Relaxed point defects in ThSnSe3 (Cmcm)

Each is one defect in a periodic cell, named by the atoms that it adds and removes. Nearby atoms may have rearranged, and its site needn't be the most stable one. Unless it was free, the lattice is the bulk crystal's, which may come from another functional.

One Se vacancy (Se35Sn12Th12), relaxed in r2SCAN+rVV10:
59
Lattice="-12.2334 0 0 -6.1167 -7.0417 -9.6254 12.2334 0 19.2509" pbc="T T T"
Se -10.202 -5.752 -7.261
Se -14.225 -5.854 -7.186
Se -6.167 -5.571 -7.236
Sn -6.093 -7.032 -4.823
Se -12.163 -4.974 -4.161
Se -4.139 -4.911 -4.216
Se -8.08 -4.83 -4.186
Th -2.018 -3.622 -2.374
Th -10.137 -3.486 -2.383
Th -6.085 -3.59 -2.211
Se -4.068 -4.948 -0.59
Se -12.168 -4.749 -0.591
Se -8.116 -4.698 -0.512
Sn -3.99 -0.085 -0.115
Sn -10.492 -6.956 -0.03
Se -2.038 -2.188 0.571
Se -10.198 -2.033 0.626
Se -6.007 -2.014 0.587
Se -1.928 -5.713 2.111
Se -10.1 -5.488 2.345
Th -4.027 -3.638 2.299
Th -8.121 -3.417 2.346
Se -6.163 -5.519 2.425
Th 0.039 -3.524 2.384
Se -2.047 -2.287 4.172
Se -6.07 -2.165 4.197
Se 2.077 -2.16 4.272
Sn 2.049 -6.969 4.734
Sn -2.007 -6.929 4.677
Sn -4.023 -0.022 4.867
Sn -8.111 -0.122 5.032
Se -4.001 -5.006 5.346
Se 0.031 -4.909 5.371
Se -8.256 -4.922 5.477
Th -6.131 -3.601 6.967
Th -2.045 -3.547 7.22
Se -0.058 -1.47 7.221
Th 2.054 -3.427 7.318
Se -4.143 -1.58 7.268
Se 4.203 -1.428 7.534
Se -0.01 -4.951 8.961
Se -4.202 -4.792 9.034
Se 4.241 -4.598 9.115
Sn -2.059 -7.032 9.494
Sn 6.09 -6.949 9.589
Sn -0.004 -0.084 9.706
Se -2.082 -2.289 10.262
Se 1.838 -2.239 10.252
Sn 5.183 -0.98 10.471
Th -0.023 -3.697 11.961
Th -3.925 -3.768 12.08
Th 3.938 -3.586 12.056
Se 6.237 -1.938 13.043
Se -1.997 -2.33 13.845
Se 1.985 -2.231 13.837
Sn -0.017 -0.251 14.367
Se 8.165 -1.56 16.715
Se 4.2 -1.471 16.703
Se -0.021 -1.504 16.83
